Relaxed structures: amorphous SiO2/HfO2 with an oxide layer of 50% In and 50% W

Each slab has the added oxide between SiO2 below and HfO2 above. Learned potentials melted, quenched and relaxed it. DFT then relaxed only its middle, for up to 12 steps.

A slab (Hf24In4O114Si24W4), relaxed in r2SCAN:
170
Lattice="10.5 0 0 0 10.5 0 0 0 30" pbc="T T F"
O 7.592 0.254 5.342
O 5.003 0.852 5.332
O 8.409 8.034 5.347
O 2.281 0.068 5.619
O 10.147 10.115 5.568
O 7.334 5.437 5.719
O 4.732 4.597 5.782
O 6.743 2.852 5.888
Si 8.635 9.6 5.87
Si 6.46 1.243 6.002
Si 3.574 0.929 6.131
O 3.147 2.494 6.085
O 2.041 4.934 6.056
O 9.927 5.965 6.152
Si 8.407 6.592 6.178
Si 6.264 4.363 6.337
Si 3.355 4.049 6.47
Si 0.918 10.482 6.516
Si 0.693 5.272 6.923
O 0.814 1.424 7.239
O 8.428 9.501 7.479
O 3.861 0.274 7.606
O 6.341 0.931 7.595
O 0.218 3.897 7.588
O 7.872 6.981 7.67
O 0.94 9.397 7.721
O 5.873 8.886 7.786
O 6.105 4.55 7.969
O 3.555 4.084 8.096
O 1.153 6.205 8.151
Si 7.405 8.448 8.174
Si 5.293 10.36 8.247
Si 0.314 2.493 8.329
O 9.287 2.164 8.722
Si 4.897 4.13 9.01
Si 0.546 9.487 9.314
O 9.568 10.133 9.509
O 1.297 2.488 9.624
Si 0.823 6.437 9.728
O 7.505 8.384 9.76
O 5.044 10.373 9.826
Si 9.047 1.09 9.948
O 5.579 2.985 9.941
O 0.497 8.004 9.909
O 4.633 5.401 10.005
O 1.529 10.461 10.202
O 10.059 5.571 10.309
O 7.516 1.252 10.403
O 4.013 8.013 10.448
O 2.159 6.075 10.548
Si 3.712 6.45 10.817
Si 1.136 1.415 10.858
Si 6.902 2.692 10.865
O 8.146 3.77 10.851
Si 4.619 9.407 11.066
O 10.04 1.392 11.207
Si 7.222 8.163 11.299
Si 9.43 4.602 11.463
O 6.903 6.631 11.704
O 6.006 9.057 11.83
O 0.198 3.756 12.038
O 8.546 8.634 12.129
O 3.696 10.165 12.114
O 1.922 1.855 12.217
O 6.369 2.526 12.38
O 3.957 6.267 12.409
O 8.856 5.368 12.78
Si 7.392 5.985 13.121
O 1.807 7.581 13.36
In 3.665 0.983 13.575
W 1.258 3.316 13.572
O 2.122 4.904 13.636
O 6.323 4.872 13.6
Si 2.882 6.416 13.611
Si 6.326 3.239 13.84
W 8.513 8.944 13.967
O 10.213 9.49 14.067
O 7.458 10.272 14.083
O 7.64 7.228 14.183
O 4.93 2.602 14.47
O 2.401 2.216 14.631
O 10.478 3.35 14.672
O 7.549 2.954 14.813
O 3.543 6.632 15.05
In 1.455 8.629 15.06
O 3.428 9.909 15.137
O 8.687 8.867 16.068
O 0.782 6.924 16.216
Hf 4.053 2.852 16.446
O 2.721 4.232 16.37
O 0.759 10.212 16.407
O 8.831 1.369 16.506
O 7.492 5.502 16.518
Hf 7.869 3.456 16.708
Hf 2.675 6.097 16.847
O 5.599 8.594 16.792
W 9.539 10.301 16.832
W 4.08 9.522 16.861
O 4.507 0.877 17.012
O 5.837 3.357 17.098
O 2.768 8.328 17.072
O 9.698 4.388 17.24
In 9.601 6.471 17.261
Hf 6.417 6.756 17.534
O 4.59 5.959 17.632
O 8.117 7.353 18.447
O 3.515 2.782 18.619
O 9.419 9.957 18.558
O 8.265 2.857 18.688
O 2.25 5.819 18.784
O 3.843 9.822 18.77
O 0.805 2.448 18.933
Hf 4.828 1.239 19.209
Hf 10.015 3.865 19.185
In 4.656 4.661 19.336
O 10.052 5.982 19.43
O 6.375 5.918 19.457
O 6.608 0.65 19.582
O 5.667 2.961 20.072
O 0.964 8.252 20.195
Hf 8.168 6.273 20.321
Hf 7.482 2.255 20.427
Hf 2.115 2.654 20.371
Hf 2.603 9.46 20.445
O 1.105 0.347 20.482
Hf 1.599 6.213 20.535
Hf 9.959 9.712 20.491
O 3.616 0.922 20.831
O 0.866 4.244 20.758
O 8.584 4.264 20.831
O 3.358 4.383 20.903
O 3.336 7.675 20.944
O 8.934 0.878 20.991
O 8.876 7.99 21.007
O 2.267 2.585 22.571
O 7.515 2.588 22.582
O 2.264 6.089 22.575
O 7.511 6.091 22.588
O 2.262 9.58 22.571
O 7.51 9.584 22.584
O 4.795 2.584 22.772
O 10.043 2.586 22.776
O 4.794 6.084 22.769
O 10.04 6.086 22.776
O 4.791 9.582 22.777
O 10.038 9.581 22.78
Hf 3.682 0.832 23.054
Hf 8.93 0.833 23.066
Hf 3.68 4.333 23.053
Hf 8.928 4.334 23.068
Hf 3.677 7.832 23.056
Hf 8.924 7.834 23.07
Hf 1.02 2.582 24.159
Hf 6.265 2.583 24.166
Hf 1.015 6.082 24.162
Hf 6.259 6.083 24.169
Hf 1.018 9.58 24.161
Hf 6.263 9.582 24.169
O 2.313 0.83 24.525
O 7.56 0.835 24.537
O 2.313 4.329 24.528
O 7.56 4.331 24.543
O 2.313 7.835 24.535
O 7.56 7.838 24.548
O 5.118 0.834 24.588
O 10.373 0.834 24.588
O 5.117 4.336 24.585
O 10.372 4.336 24.59
O 5.116 7.83 24.588
O 10.371 7.83 24.592

A slab (Hf24In4O114Si24W4), relaxed in r2SCAN:
170
Lattice="10.5 0 0 0 10.5 0 0 0 30" pbc="T T F"
O 1.678 7.81 5.188
O 2.26 10.498 5.42
O 1.025 2.388 5.63
O 1.518 5.007 5.685
O 9.948 6.637 5.653
O 4.038 8.484 5.839
Si 2.509 8.99 5.946
O 7.526 5.428 5.958
Si 1.042 6.544 5.969
Si 2.102 1.363 6.295
O 3.497 2.172 6.285
O 5.216 6.1 6.32
O 5.687 0.768 6.445
O 5.747 3.474 6.36
Si 0.705 3.779 6.405
O 9.637 4.157 6.378
Si 9.001 5.64 6.507
Si 6.244 4.941 6.806
Si 4.938 7.596 6.848
Si 4.978 2.168 6.9
O 6.199 8.6 7.12
O 2.074 9.091 7.498
O 1.365 6.654 7.568
Si 6.011 10.142 7.587
O 1.629 1.094 7.844
O 0.963 3.523 8.007
O 8.922 6.267 7.999
O 4.189 7.248 8.216
O 7.383 0.137 8.254
O 9.574 1.588 8.304
O 6.573 4.87 8.413
O 4.911 2.234 8.543
Si 1.471 7.997 8.493
Si 0.591 2.062 8.647
O 4.709 10.22 8.612
O 10.448 8.305 8.92
Si 8.236 1.189 9.122
O 7.341 2.486 9.307
Si 9.262 7.265 9.291
Si 4.579 0.998 9.623
Si 6.98 3.985 9.723
Si 3.963 7.474 9.805
O 2.389 7.908 9.832
O 8.152 8.316 9.91
O 0.934 2.084 10.199
O 8.371 4.453 10.383
O 8.573 0.419 10.474
O 4.193 6.066 10.503
O 5.013 8.467 10.541
O 3.277 1.004 10.566
O 3.181 3.693 10.624
O 0.687 4.579 10.553
O 5.761 0.574 10.708
O 9.673 6.527 10.688
O 5.793 4.034 10.819
Si 1.654 3.345 10.932
Si 9.714 4.966 11.098
Si 8.438 9.435 11.053
Si 4.349 4.657 11.226
Si 5.517 9.661 11.505
O 7.084 9.336 12.065
O 9.715 9.41 12.051
O 1.501 2.966 12.512
In 3.022 0.638 12.581
O 9.741 1.636 12.596
O 9.711 4.347 12.617
O 4.175 4.793 12.82
O 4.577 9.812 12.776
O 2.961 7.195 12.964
Si 10.101 0.117 13.117
Si 10.457 2.992 13.178
O 1.203 0.142 13.484
W 3.705 6.192 14.124
In 7.361 9.687 14.276
O 5.437 6.585 14.38
O 9.255 10.333 14.447
O 3.449 1.353 14.567
O 0.154 2.907 14.748
O 6.101 0.639 14.771
O 7.542 7.791 14.996
O 2.96 4.639 15.096
In 1.383 1.405 15.369
Si 4.679 0.766 15.497
O 3.129 7.143 15.662
O 6.719 4.629 15.906
W 6.754 6.5 16
O 4.167 9.909 16.22
O 4.958 1.776 16.789
O 2.072 2.813 16.903
W 2.704 4.428 16.899
O 1.198 0.315 16.987
O 5.39 7.068 17.007
O 1.396 5.598 17.193
O 8.054 6.482 17.228
Hf 3.442 8.389 17.236
Hf 6.234 3.264 17.365
O 4.507 4.558 17.498
O 7.676 1.884 17.92
O 2.156 9.222 18.637
In 4.883 0.562 18.765
O 6.783 4.64 18.83
O 3.143 6.88 18.776
O 4.661 8.979 18.793
Hf 1.245 0.615 18.9
O 9.726 9.985 18.875
O 10.034 1.88 18.981
O 2.597 4.323 18.985
O 10.152 7.26 18.961
O 6.894 10.21 18.97
O 9.996 4.745 19.062
O 6.564 7.093 19.242
W 8.442 0.799 19.273
O 3.075 1.449 19.298
Hf 1.223 5.972 19.307
Hf 4.921 6.026 19.255
Hf 8.438 6.204 19.26
O 5.512 2.459 19.371
Hf 3.105 8.655 20.426
Hf 6.388 8.707 20.445
Hf 2.899 3.138 20.499
Hf 10.061 3.381 20.492
Hf 10.172 8.659 20.472
O 8.193 2.248 20.553
Hf 6.627 3.571 20.565
O 1.199 2.229 20.715
O 1.414 7.465 20.731
O 8.349 7.727 20.685
O 4.802 4.646 20.832
O 4.708 7.394 20.832
O 1.262 10.049 20.866
O 8.373 10.28 20.942
O 1.242 4.753 20.994
O 8.258 4.856 20.959
O 4.779 10.106 20.964
O 3.028 3.675 22.602
O 6.531 3.675 22.603
O 10.031 3.676 22.605
O 3.03 8.925 22.59
O 6.527 8.927 22.591
O 10.03 8.93 22.589
O 3.029 0.951 22.785
O 6.529 0.951 22.789
O 10.029 0.956 22.787
O 3.03 6.199 22.796
O 6.531 6.199 22.795
O 10.03 6.202 22.785
Hf 1.279 5.084 23.085
Hf 4.78 5.085 23.087
Hf 8.28 5.084 23.087
Hf 1.279 10.337 23.073
Hf 4.778 10.335 23.071
Hf 8.28 10.338 23.072
Hf 3.03 2.417 24.181
Hf 6.53 2.417 24.183
Hf 10.03 2.418 24.185
Hf 3.03 7.673 24.178
Hf 6.531 7.674 24.177
Hf 10.03 7.672 24.172
O 1.278 8.963 24.543
O 4.778 8.964 24.544
O 8.276 8.963 24.541
O 1.28 1.268 24.603
O 4.778 1.268 24.601
O 8.28 1.268 24.605
O 1.281 3.71 24.558
O 4.778 3.71 24.556
O 8.279 3.71 24.559
O 1.275 6.523 24.607
O 4.78 6.524 24.61
O 8.284 6.524 24.607

A slab (Hf24In4O114Si24W4), relaxed in r2SCAN:
170
Lattice="10.5 0 0 0 10.5 0 0 0 30" pbc="T T F"
O 0.426 2.668 5.218
O 3.056 2.138 5.34
O 5.72 2.302 5.283
O 8.345 2.953 5.37
O 6.562 4.777 5.848
Si 6.883 3.196 5.978
Si 4.426 1.811 6.131
Si 9.728 3.36 6.078
Si 1.737 2.535 6.173
O 10.031 4.957 6.203
O 4.343 6.039 6.173
O 3.531 8.483 6.251
O 1.696 6.511 6.351
O 4.562 0.267 6.507
Si 3.181 6.99 6.753
O 1.871 3.975 6.942
Si 5.746 5.693 6.897
Si 0.891 5.282 7.043
O 1.403 1.349 7.25
O 6.633 6.939 7.385
Si 4.098 9.515 7.374
O 4.299 2.592 7.554
O 6.863 2.815 7.573
O 9.836 2.84 7.633
O 9.449 0.381 8.107
Si 0.095 1.511 8.205
O 5.412 4.876 8.258
O 10.331 8.289 8.295
O 5.341 8.984 8.263
Si 5.512 3.273 8.373
O 3.284 7.019 8.387
O 7.892 8.933 8.435
O 2.936 9.624 8.525
O 0.522 5.616 8.582
Si 6.588 8.017 8.589
Si 9.322 9.446 8.85
Si 0.168 7.038 9.294
Si 2.856 8.212 9.435
O 0.347 1.738 9.788
O 5.84 2.879 9.911
O 6.657 7.266 9.992
O 1.454 7.67 10.083
O 9.353 6.715 10.162
O 7.503 4.881 10.529
O 9.497 9.562 10.471
Si 7.856 6.43 10.705
O 3.859 8.369 10.682
O 8.411 2.496 10.765
Si 7.05 3.386 10.895
Si 9.971 2.16 11.096
O 0.275 3.382 11.789
Si 9.467 9.863 12.073
O 9.924 0.93 12.183
O 7.839 6.955 12.2
Si 3.951 8.59 12.276
O 6.399 3.389 12.376
O 2.522 2.231 12.575
O 3.346 10.081 12.587
O 5.514 8.569 12.721
O 8.022 9.542 12.728
O 0.041 8.967 12.945
Si 1.397 3.383 12.988
O 2.25 4.786 13.018
O 3.158 7.358 12.987
Si 3.416 1.062 13.253
O 4.963 1.467 13.476
W 7.114 8.023 13.591
Si 6.212 2.505 13.719
Si 2.31 6.217 13.79
O 0.774 6.678 13.96
O 7.621 1.869 14.094
O 6.378 6.464 14.141
Si 10.345 7.966 14.225
O 0.595 3.161 14.367
O 8.803 7.629 14.467
O 2.597 0.897 14.673
In 9.434 2.118 14.909
O 10.41 0.314 14.987
O 5.689 3.475 14.972
O 3.045 6.01 15.249
O 6.654 8.897 15.22
In 5.074 5.567 15.348
O 2.773 8.976 15.586
W 1.525 10.297 15.636
O 0.343 8.515 15.721
O 5.105 7.398 16.499
O 3.846 2.052 16.632
O 6.592 1.405 16.707
O 9.034 5.839 16.817
W 5.404 2.685 16.882
O 8.411 9.014 17.032
O 9.17 2.142 17.054
In 2.997 7.57 17.054
W 6.451 8.586 17.092
O 1.521 0.479 17.249
O 5.427 4.65 17.159
Hf 9.815 7.482 17.421
O 5.252 9.795 17.534
O 1.177 6.662 17.775
In 8.959 4.137 17.885
Hf 8.934 0.396 18.254
O 6.635 7.205 18.412
O 0.041 9.279 18.749
O 5.515 2.617 18.777
O 3.682 6.516 18.82
O 2.973 8.937 18.778
O 0.29 4.087 18.898
O 7.229 9.555 18.955
O 3.494 4.101 19.099
O 7.301 4.484 19.123
Hf 5.363 5.299 19.158
Hf 1.818 0.128 19.319
O 3.696 0.918 19.251
Hf 1.901 5.331 19.25
Hf 5.66 0.409 19.401
O 10.358 1.193 19.41
O 7.663 1.381 19.442
O 9.164 7.124 19.465
Hf 7.17 8.035 20.313
Hf 3.6 7.931 20.41
Hf 3.733 2.612 20.489
Hf 0.243 2.852 20.541
Hf 7.044 2.976 20.517
Hf 0.041 8.173 20.498
O 5.461 6.819 20.599
O 1.739 6.864 20.556
O 1.918 1.658 20.716
O 5.337 9.336 20.752
O 5.348 4.16 20.943
O 5.481 1.578 21.025
O 8.912 3.645 21.009
O 1.796 4.168 21.005
O 8.829 9.159 21.044
O 1.803 9.396 20.968
O 0.109 2.898 22.629
O 3.611 2.898 22.626
O 7.119 2.896 22.63
O 0.109 8.15 22.619
O 7.114 8.145 22.621
O 3.61 8.15 22.619
O 0.109 0.177 22.813
O 3.613 0.176 22.815
O 7.112 0.173 22.811
O 0.107 5.424 22.821
O 3.609 5.423 22.823
O 7.111 5.423 22.822
Hf 1.857 4.309 23.112
Hf 5.36 4.311 23.113
Hf 8.859 4.306 23.116
Hf 1.859 9.562 23.099
Hf 5.361 9.559 23.103
Hf 8.86 9.556 23.099
Hf 0.109 1.641 24.209
Hf 3.612 1.645 24.208
Hf 7.113 1.638 24.209
Hf 0.108 6.897 24.205
Hf 3.607 6.899 24.206
Hf 7.11 6.896 24.208
O 1.86 0.495 24.628
O 5.364 0.495 24.631
O 8.858 0.49 24.629
O 1.861 2.936 24.583
O 5.359 2.937 24.583
O 8.861 2.933 24.591
O 1.857 5.748 24.636
O 8.857 5.747 24.639
O 5.359 5.751 24.635
O 1.856 8.19 24.572
O 5.356 8.191 24.578
O 8.86 8.188 24.577

A slab (Hf24In4O114Si24W4), relaxed in r2SCAN:
170
Lattice="10.5 0 0 0 10.5 0 0 0 30" pbc="T T F"
O 8.34 2.939 5.239
O 9.342 5.638 5.478
O 2.795 9.296 5.669
O 4.373 0.968 5.827
O 0.444 3.66 5.837
O 0.24 7.899 5.802
Si 9.357 4.074 5.925
O 2.63 5.498 5.943
O 7.881 7.636 6.199
O 5.598 9.187 6.249
Si 9.432 7.019 6.346
O 2.979 3.093 6.443
O 5.832 3.13 6.367
Si 4.148 9.952 6.374
O 5.072 6.774 6.536
Si 1.552 8.604 6.541
Si 7.42 2.819 6.647
Si 1.805 4.212 6.568
Si 4.413 2.364 6.675
Si 6.339 7.835 6.813
Si 3.541 6.37 6.991
O 8.438 3.956 7.323
O 2.469 7.542 7.406
O 0.802 9.751 7.405
O 7.462 1.465 7.58
O 9.897 6.681 7.886
O 1.189 4.68 8.025
O 3.784 10.035 7.966
O 4.423 2.023 8.263
O 3.766 5.393 8.266
O 6.7 7.83 8.391
Si 0.62 0.262 8.644
O 9.77 1.144 8.631
O 1.883 1.278 8.645
Si 3.447 0.871 8.828
Si 0.252 5.694 8.886
Si 8.202 1.289 9.035
O 7.612 10.286 9.448
O 6.302 5.293 9.464
Si 4.799 5.603 9.509
Si 7.489 8.659 9.592
O 9.685 4.992 9.889
O 1.296 6.428 9.92
O 4.381 7.233 9.989
O 9.025 8.232 9.984
O 7.74 2.337 10.127
O 0.524 9.934 10.076
O 3.713 0.583 10.375
O 4.003 4.764 10.717
O 6.643 8.355 10.973
Si 10.084 8.963 10.984
Si 5.12 7.884 11.241
Si 9.359 5.09 11.465
Si 1.278 6.532 11.526
Si 7.644 2.683 11.689
O 0.564 7.951 11.822
Si 3.779 0.142 11.898
O 8.431 6.294 11.93
O 8.831 3.692 12.021
O 4.451 9.172 11.986
O 6.226 3.279 12.186
O 0.373 5.3 12.178
Si 4.031 5.429 12.152
O 9.243 9.7 12.182
O 5.205 6.603 12.335
O 2.645 6.282 12.374
O 7.881 1.375 12.582
O 2.314 10.446 12.597
O 4.457 1.38 12.702
O 1.46 2.405 13.249
Si 5.041 2.824 13.191
O 4.052 4.172 13.214
Si 8.667 0.193 13.334
In 7.37 6.927 13.442
W 1.358 0.773 13.957
O 9.983 0.791 14.122
In 1.443 4.359 14.155
O 7.594 10.133 14.411
O 9.873 3.84 14.47
O 9.091 7.649 14.532
O 1.017 9.255 14.583
O 5.479 2.577 14.726
O 1.128 6.362 14.823
O 6.108 6.949 14.907
W 0.204 7.813 15.242
O 2.267 1.02 15.398
In 6.594 0.982 15.588
O 2.391 3.847 15.807
O 7.751 5.022 15.915
W 9.006 3.759 15.995
O 8.264 2.134 16.194
In 3.917 2.8 16.49
Hf 6.117 6.086 16.672
O 5.156 1.126 17.015
O 0.036 7.987 16.998
O 10.22 4.293 17.143
O 4.963 4.59 17.081
O 5.359 7.827 17.459
O 6.79 5.804 18.575
O 3.872 2.758 18.789
O 1.168 2.689 18.916
O 6.404 2.769 18.922
O 1.3 6.238 18.882
O 3.894 9.641 18.899
O 1.163 9.843 18.913
O 6.324 9.772 18.933
O 9.169 9.81 18.924
O 9.185 2.696 19.005
O 9.325 6.269 18.968
Hf 5.271 1.076 19.149
Hf 0.048 4.509 19.224
Hf 5.269 4.457 19.224
O 4.248 6.431 19.205
Hf 0.021 8.003 19.154
W 5.092 8.242 19.192
Hf 10.478 1.018 19.352
O 6.569 7.871 20.346
Hf 2.56 2.751 20.41
Hf 7.807 2.762 20.439
Hf 7.892 6.174 20.352
Hf 2.586 6.254 20.43
Hf 7.846 9.752 20.396
Hf 2.493 9.792 20.459
O 6.71 1 20.633
O 1.464 4.503 20.7
O 6.68 4.528 20.735
O 1.435 8.011 20.664
O 1.396 1.024 20.811
O 3.952 1.014 20.785
O 3.95 4.443 20.839
O 9.143 8.022 20.838
O 9.197 0.96 20.924
O 9.228 4.514 20.858
O 3.977 8.152 20.877
O 8.053 2.761 22.544
O 8.054 6.261 22.544
O 8.053 9.762 22.545
O 2.802 2.761 22.554
O 2.803 6.26 22.555
O 2.802 9.763 22.555
O 0.081 2.758 22.745
O 5.328 2.757 22.75
O 0.081 6.258 22.743
O 5.328 6.256 22.748
O 0.079 9.757 22.746
O 5.328 9.757 22.75
Hf 4.215 1.007 23.041
Hf 9.467 1.007 23.029
Hf 4.215 4.506 23.041
Hf 9.467 4.508 23.029
Hf 4.216 8.007 23.04
Hf 9.467 8.007 23.029
Hf 1.55 2.756 24.137
Hf 6.804 2.756 24.131
Hf 1.549 6.256 24.137
Hf 6.804 6.256 24.13
Hf 1.55 9.756 24.137
Hf 6.804 9.756 24.131
O 2.844 1.01 24.514
O 8.097 1.009 24.502
O 2.844 4.507 24.513
O 8.097 4.509 24.5
O 2.845 8.009 24.511
O 8.096 8.008 24.499
O 0.403 1.007 24.557
O 5.657 1.006 24.562
O 0.403 4.508 24.559
O 5.657 4.507 24.562
O 0.402 8.006 24.559
O 5.656 8.006 24.562

A slab (Hf24In4O114Si24W4), relaxed in r2SCAN:
170
Lattice="10.5 0 0 0 10.5 0 0 0 30" pbc="T T F"
O 6.88 1.986 5.324
O 9.453 3.037 5.313
O 0.9 5.006 5.417
O 8.8 5.603 5.538
O 7.811 8.13 5.559
O 8.746 0.333 5.697
O 3.539 5.602 5.715
O 6.226 5.941 5.817
Si 8.409 1.913 5.9
Si 9.922 4.499 5.933
O 1.839 7.519 5.928
O 4.389 0.881 5.976
O 4.967 3.49 6.022
Si 5.539 1.998 6.246
Si 2.026 5.938 6.181
Si 7.684 6.596 6.16
O 10.185 8.838 6.246
O 2.057 10.131 6.228
Si 4.941 5.082 6.333
Si 8.664 9.329 6.307
Si 1.22 8.806 6.67
Si 3.386 0.126 7.018
O 8.416 2.32 7.471
O 10.035 4.465 7.562
O 3.985 9.291 7.703
O 5.978 1.661 7.792
O 1.813 5.718 7.782
O 7.998 6.759 7.775
O 8.048 9.364 7.827
O 4.933 5.23 7.937
O 3.024 1.074 8.261
O 1.264 8.725 8.292
O 1.68 3.224 8.359
Si 0.859 4.606 8.476
O 5.887 7.891 8.486
Si 7.259 2.281 8.586
Si 7.469 8.053 8.627
Si 4.512 8.521 9.005
Si 2.786 2.374 9.168
O 6.743 3.705 9.181
Si 5.26 4.373 9.277
O 4.139 3.21 9.411
O 3.541 7.278 9.398
O 10.269 10.431 9.573
O 7.861 1.329 9.732
Si 0.827 9.216 9.744
O 0.393 4.942 9.995
O 7.844 8.106 10.206
O 4.673 9.458 10.328
Si 9.163 0.743 10.474
O 5.134 5.465 10.489
O 2.171 1.958 10.604
O 2.15 9.548 10.617
Si 3.801 6.355 10.725
O 0.142 8.059 10.654
O 10.013 1.945 11.116
O 2.648 5.311 11.086
Si 3.502 9.084 11.395
Si 1.103 5.039 11.459
O 8.597 10.229 11.589
Si 1.004 2.123 11.707
Si 7.898 8.775 11.694
O 3.749 7.524 11.864
O 5.638 3.001 12.12
Si 0.108 7.774 12.246
O 1.003 3.646 12.27
O 0.529 6.225 12.408
O 6.505 8.815 12.464
O 9.022 7.978 12.698
O 1.251 0.987 12.843
O 3.415 9.844 12.812
O 1.02 8.79 13.142
Si 1.923 10.137 13.507
W 5.089 2.576 13.682
O 3.32 2.899 13.798
O 5.245 0.816 14.021
O 8.3 2.053 13.954
Hf 5.855 9.422 14.28
O 6.862 7.416 14.8
O 7.484 10.17 14.832
O 2.308 0.026 15.001
O 5.913 3.527 14.982
In 8.834 8.557 15.007
O 10.002 10.271 15.068
W 9.107 1.363 15.305
In 2.072 2.053 15.291
O 10.136 6.953 15.423
O 0.085 2.419 15.466
O 5.069 8.663 16.072
O 2.091 5.475 16.16
O 1.962 8.313 16.398
O 5.063 5.854 16.467
W 1.05 6.811 16.514
W 6.383 7.068 16.539
O 3.415 2.428 16.765
O 8.221 1.653 16.869
In 5.12 3.756 16.851
O 7.863 8.486 16.898
O 7.64 5.877 17.089
In 3.586 9.046 17.501
O 0.747 6.576 18.31
O 1.231 0.795 18.386
O 6.044 7.621 18.428
O 3.87 0.258 18.508
O 6.547 3.615 18.5
O 4.014 4.002 18.61
O 6.551 0.319 18.7
Hf 2.738 2.045 18.728
O 9.088 3.716 18.681
O 1.477 3.789 18.719
O 3.447 7.285 18.657
Hf 7.668 9.077 18.792
Hf 7.986 1.891 18.941
O 9.105 10.407 19.049
Hf 8.027 5.372 19.058
Hf 2.702 5.47 19.053
O 8.781 7.411 19.307
Hf 0.298 0.36 20.06
Hf 5.159 0.256 20.184
Hf 0.063 3.656 20.159
Hf 5.323 3.768 20.219
Hf 0.027 7.136 20.25
Hf 5.004 7.425 20.243
O 4.153 2.057 20.265
O 9.463 1.955 20.366
O 9.459 5.367 20.513
O 4.111 5.547 20.521
O 6.675 5.454 20.539
O 0.91 8.947 20.508
O 4.084 9.091 20.541
O 6.707 2.098 20.631
O 1.449 5.615 20.645
O 6.655 8.95 20.624
O 1.502 2.02 20.651
O 0.262 0.261 22.304
O 5.513 0.263 22.308
O 0.261 3.756 22.3
O 5.512 3.761 22.309
O 0.26 7.259 22.3
O 5.512 7.261 22.307
O 2.793 0.26 22.499
O 8.042 0.265 22.503
O 2.792 3.762 22.496
O 8.041 3.763 22.502
O 2.791 7.26 22.5
O 8.041 7.264 22.508
Hf 1.677 2.01 22.781
Hf 6.927 2.014 22.791
Hf 1.679 5.509 22.782
Hf 6.929 5.513 22.792
Hf 1.679 9.011 22.784
Hf 6.93 9.015 22.79
Hf 4.265 0.26 23.891
Hf 9.516 0.263 23.891
Hf 4.263 3.76 23.891
Hf 9.517 3.761 23.889
Hf 4.265 7.26 23.892
Hf 9.519 7.261 23.892
O 0.315 2.011 24.261
O 3.12 2.013 24.307
O 5.562 2.011 24.268
O 8.371 2.014 24.316
O 0.315 5.509 24.257
O 3.12 5.51 24.313
O 5.563 5.512 24.267
O 8.373 5.512 24.318
O 0.315 9.006 24.26
O 3.121 9.011 24.314
O 5.563 9.01 24.264
O 8.373 9.017 24.318
